Relaxed surfaces of Sr6MgSnB6O18 (R-3)

Miller indices refer to the conventional cell with roughly a = 12.1 Å, c = 9.0 Å. A slab's termination, or an adsorbate's site, needn't be the most stable one. Unless it was free, the lattice is the bulk crystal's, which may come from another functional.

A (3-2-12) slab (24 B, 4 Mg, 72 O, 4 Sn and 24 Sr atoms), relaxed in r2SCAN with the first 56 atoms held:
128
Lattice="9.2662 0 0 3.2823 13.9305 0 0 0 27.8383" pbc="T T F"
B 5.043 9.798 11.648
Sr 7.573 1.217 11.771
O 9.244 13.017 11.803
B 3.102 6.888 11.936
O 6.997 3.732 12.047
O 11.518 12.428 11.965
O 8.062 6.628 12.095
Sr 9.699 4.477 12.17
O 2.78 5.584 12.181
B 1.702 1.919 12.343
Sn 4.343 0.165 12.423
Mg 5.984 7.13 12.423
Sr 7.676 10.637 12.387
Sr 4.292 3.623 12.459
B 10.266 12.341 12.503
O 9.188 8.677 12.665
Sr 11.535 9.784 12.677
O 3.906 7.632 12.752
O 4.971 10.529 12.799
O 0.45 1.833 12.882
B 8.866 7.372 12.91
O 2.724 1.243 13.043
Sr 4.395 13.043 13.075
B 6.925 4.462 13.198
O 5.868 5.267 13.516
O 9.951 11.524 13.551
O 5.387 1.385 13.684
O 7.043 12.771 13.864
O 9.557 6.754 13.975
O 7.932 4.21 14.155
O 7.451 0.328 14.323
O 6.65 8.002 14.287
B 6.394 1.133 14.64
O 1.328 4.352 14.795
Sr 2.939 6.482 14.763
B 7.735 12.153 14.928
O 3.602 3.762 14.957
O 2.364 8.997 15.039
O 3.429 11.894 15.087
Sr 5.066 9.742 15.162
O 7.413 10.849 15.173
B 6.335 7.184 15.335
Sr 9.027 1.972 15.379
Sn 8.976 5.43 15.415
Mg 10.617 12.395 15.415
B 2.351 3.676 15.495
Sr 8.925 8.888 15.451
O 1.273 0.011 15.657
Sr 3.619 1.118 15.668
O 8.539 12.897 15.744
O 6.322 1.863 15.791
O 5.083 7.098 15.874
B 4.233 12.638 15.902
O 7.357 6.508 16.035
Sr 5.746 4.378 16.067
B 2.292 9.727 16.19
O 3.892 10.127 8.057
O 0.268 0.889 8.181
O 1.529 3.429 8.591
O 4.293 7.285 8.727
Sr 6.178 9.88 8.734
B 8.492 1.402 8.84
O 10.26 11.503 8.768
Sr 3.239 12.428 8.915
O 3.796 1.291 9.011
O 6.682 7.161 8.967
O 10.45 9.097 9.01
O 5.879 12.281 9.05
B 9.628 3.763 9.136
B 9.726 10.33 9.119
Mg 1.862 1.541 9.187
O 7.426 0.709 9.311
O 8.56 2.805 9.303
Sn 3.141 8.847 9.297
Sr 8.623 13.207 9.287
B 5.445 6.945 9.485
Sr 2.93 5.163 9.566
O 8.46 10.175 9.645
O 9.371 5.003 9.705
O 4.634 3.455 9.766
Sr 6.813 4.543 9.752
B 4.44 2.107 9.872
Sr 8.827 7.635 10.039
B 5.761 12.981 10.201
O 4.748 13.845 10.51
O 5.257 6.231 10.644
O 2.418 7.498 10.825
O 3.942 9.968 10.786
O 4.999 1.519 11.044
O 6.75 12.754 11.177
O 2.025 2.755 11.315
O 6.112 9.034 11.278
O 2.027 2.84 16.523
O 10.488 10.491 16.56
O 9.851 6.772 16.661
O 8.319 4.077 16.795
O 4.916 12.027 17.013
O 3.393 9.558 17.052
O 11.344 13.294 17.194
O 2.587 5.681 17.329
B 1.573 6.545 17.638
Sr 7.773 11.891 17.8
B 8.878 3.488 17.967
O 3.947 0.592 18.133
Sr 6.505 1.053 18.086
O 8.684 2.14 18.072
O 8.141 9.351 18.193
Sr 1.123 0.432 18.272
B 11.156 12.58 18.353
O 4.758 2.791 18.536
O 5.892 4.886 18.528
Sn 4.194 10.679 18.541
Sr 7.978 6.319 18.551
B 3.69 1.832 18.702
Mg 2.19 4.054 18.652
B 6.875 9.196 18.72
O 9.523 4.304 18.827
O 10.722 7.245 18.788
O 6.151 10.428 18.828
Sr 4.096 7.097 18.923
O 9.919 12.365 18.871
B 4.827 4.193 18.999
O 6.341 8.023 19.07
Sr 10.423 9.645 19.104
O 3.042 12.241 19.112
O 2.524 2.166 19.248
O 3.784 4.706 19.658
O 3.443 9.399 19.782

A (11-20) slab (12 B, 2 Mg, 36 O, 2 Sn and 12 Sr atoms), relaxed in r2SCAN:
64
Lattice="7.6249 0 0 3.636 8.3637 0 0 0 27.7371" pbc="T T F"
O 0.709 1.527 7.715
Sr 4.775 7.487 8.031
Sr 7.167 3.737 8.605
B 1.361 1.674 8.89
O 1.849 2.954 9.19
O 5.502 5.47 9.208
O 10.391 7.334 9.172
O 8.007 7.81 9.236
B 9.08 6.984 9.281
O 8.743 5.601 9.533
O 1.614 0.642 9.769
O 6.547 1.949 10.218
B 4.631 5.433 10.272
Sr 4.107 1.565 10.378
O 3.908 4.255 10.492
Sn 1.904 4.199 10.777
Mg 11.154 8.35 10.87
O 7.485 3.894 11.228
O 4.578 6.419 11.226
B 6.614 2.782 11.302
Sr 7.062 6.595 11.355
O 9.493 7.681 11.968
O 2.427 2.704 12.114
B 2.045 1.364 12.325
O 5.796 2.672 12.383
O 3.072 0.47 12.49
O 0.733 1.044 12.507
O 9.468 5.332 12.476
B 9.862 6.65 12.787
Sr 4.26 4.541 13.228
Sr 7.968 3.414 13.805
O 6.394 5.718 13.755
Sr 5.287 0.768 13.933
O 10.497 6.827 13.982
Sr 5.006 8.005 14.509
B 7.03 5.896 14.951
O 4.897 3.138 15.23
O 2.558 3.712 15.247
O 7.423 7.213 15.261
O 7.459 1.509 15.354
B 3.585 2.818 15.412
O 3.203 1.478 15.624
O 7.399 4.865 15.769
B 6.641 1.4 16.435
Sr 9.829 5.95 16.382
O 5.77 0.287 16.51
O 4.689 6.127 16.511
Mg 5.737 4.196 16.867
Sn 7.362 8.346 16.961
O 5.358 8.29 17.245
Sr 1.523 2.617 17.359
O 6.709 2.233 17.519
B 4.635 7.113 17.465
O 4.016 3.539 17.968
O 8.148 6.944 18.205
O 3.782 1.228 18.547
O 8.885 4.736 18.501
B 7.812 5.561 18.456
O 3.764 7.075 18.529
O 6.5 5.212 18.565
B 4.27 2.508 18.847
Sr 6.089 0.444 19.132
Sr 4.492 5.059 19.706
O 4.921 2.655 20.022

A (02-21) slab (18 B, 3 Mg, 54 O, 3 Sn and 18 Sr atoms), relaxed in r2SCAN with the first 37 atoms held:
96
Lattice="9.2662 0 0 -1.3508 9.1672 0 0 0 28.9738" pbc="T T F"
O 2.78 1.451 11.987
O 4.036 6.159 12.037
O 8.062 2.467 12.246
B 3.102 2.764 12.181
O 6.1 4.952 12.296
B 6.925 0.059 12.583
Mg 5.984 2.834 12.721
B 5.043 5.609 12.859
O 5.868 0.717 13.145
O 3.906 3.201 13.195
B -0.4 2.904 13.26
O 6.581 8.676 13.404
O -0.078 4.217 13.454
Sr 2.268 5.259 13.826
Sr 7.676 6.161 13.831
O 2.252 7.991 14.016
O 0.291 1.973 14.064
O -0.023 8.601 14.056
O 4.971 5.924 14.185
B 1 7.734 14.497
Sr 2.939 1.458 14.721
O 6.65 3.05 14.767
Sn 8.976 0.251 14.994
O 0.685 6.619 15.221
Sr 4.395 8.211 15.267
B 6.335 1.935 15.49
O 2.364 3.745 15.802
O 7.357 1.067 15.932
O 7.043 7.696 15.923
O 5.083 1.678 15.971
Sr -0.341 3.508 16.156
Sr 5.066 4.409 16.161
O 7.413 5.452 16.533
O 0.753 0.993 16.583
B 7.735 6.765 16.727
O 3.429 6.467 16.793
O 1.467 8.952 16.842
O 1.45 0.775 7.932
O 1.917 7.251 8.042
B 1.251 5.999 8.402
Mg 0.067 8.059 8.428
O -0.082 6.096 8.469
O 4.484 0.11 8.74
B 0.358 0.859 8.741
B 2.956 7.945 8.741
O 1.951 4.895 8.82
O 7.477 8.867 8.874
Sr 2.954 2.089 9.271
Sr 6.868 1.24 9.373
O 4.723 4.594 9.538
O 0.155 1.91 9.597
O 6.927 3.817 9.575
O 3.746 7.168 9.57
B 5.656 3.664 10.001
Sr 6.338 6.647 10.044
Sn 3.12 5.395 10.412
O 0.725 8.261 10.39
Sr -0.198 4.174 10.565
O 5.235 2.539 10.687
B 0.402 7.089 11.031
O 2.449 3.674 11.31
O 5.64 8.887 11.263
O 1.423 6.193 11.353
O -0.874 6.81 11.427
Sr 2.955 8.655 11.64
Sr 0.407 0.415 11.684
B 2.318 4.036 17.143
Mg 1.368 6.812 17.265
B 1.759 0.435 17.41
O 1.224 4.661 17.684
O -0.692 7.201 17.713
B 4.244 6.911 17.786
O 3.309 3.513 18.007
O 4.553 8.231 17.961
Sr 8.211 0.074 18.327
Sr 4.437 1.049 18.252
O 4.97 5.983 18.522
O 5.895 3.36 18.672
O 1.695 0.761 18.751
O 8.18 2.757 18.848
B 6.869 2.449 19.145
O 2.053 7.013 19.293
Sr 7.454 5.509 19.377
O 6.467 1.276 19.688
Sr 1.15 3.123 19.666
Sn 4.4 4.358 19.683
B 1.701 5.883 19.983
O 7.156 7.863 20.244
O 2.627 4.933 20.413
O 0.413 5.643 20.386
Sr 0.184 8.114 20.463
O 3.7 2.402 20.648
Sr 4.877 7.594 20.643
O 5.542 5.186 21.003
B 4.02 1.278 21.149
O 4.119 0.082 21.502

A (10-11) slab (12 B, 2 Mg, 36 O, 2 Sn and 12 Sr atoms), relaxed in r2SCAN with the first 22 atoms held:
64
Lattice="7.6249 0 0 -1.9945 7.3594 0 0 0 28.6273" pbc="T T F"
O 3.52 1.842 12.12
O 6.746 1.621 12.188
B 2.608 0.964 12.631
Sr 3.962 4.204 12.781
B -0.468 2.575 13.144
O 0.854 2.894 13.265
Sr 0.262 5.331 13.372
O 5.45 6.4 13.601
O 6.157 3.249 13.784
O 2.57 0.597 13.946
Sr 5.077 0.673 14.045
O 2.426 5.58 14.582
B -1.746 6.942 14.832
Mg 1.642 2.146 15.136
O 3.38 3.432 15.098
O -0.097 0.859 15.173
B 3.035 4.709 15.44
O -1.137 6.07 15.689
Sr 5.831 3.619 16.226
O 0.713 3.695 16.326
O 4.751 1.042 16.488
O 3.464 5.251 16.67
O 2.913 3.746 7.488
O 6.162 0.784 7.886
B 2.82 2.596 7.981
O 5.523 6.144 8.187
B 7.058 0.052 8.494
Mg 3.895 5.151 8.477
O 2.715 1.536 8.662
Sr 0.072 6.232 9.296
O 2.566 6.249 9.485
O -0.762 3.674 9.7
O -0.048 0.528 9.797
Sr 5.144 1.552 9.883
O 4.5 4.013 10.055
B 5.829 4.308 10.277
Sr 1.234 2.644 10.646
B 2.603 5.912 10.811
O 6.153 5.284 11.242
O 1.77 4.983 11.345
O 1.812 0.282 11.687
O 3.468 6.598 11.681
Sn 5.452 7.135 11.691
Sr 1.046 6.318 16.87
O 2.429 1.39 17.027
B 3.757 1.717 17.119
Sr 6.97 0.114 17.547
B 0.643 3.397 17.652
O 4.145 2.681 18.074
O -0.23 2.508 18.197
O 1.428 4.139 18.549
Sn 3.457 4.566 18.609
O 5.457 5.08 18.621
O 2.815 6.482 18.991
O -0.431 6.637 19.09
B -1.197 5.582 19.523
Sr 2.046 1.666 19.561
B 5.158 0.121 19.95
O 6.418 0.571 20.017
Sr 5.579 2.836 20.226
O 3.254 3.879 20.47
O 4.09 0.614 20.669
O -0.943 4.926 20.692
Sr 1.325 5.55 20.769
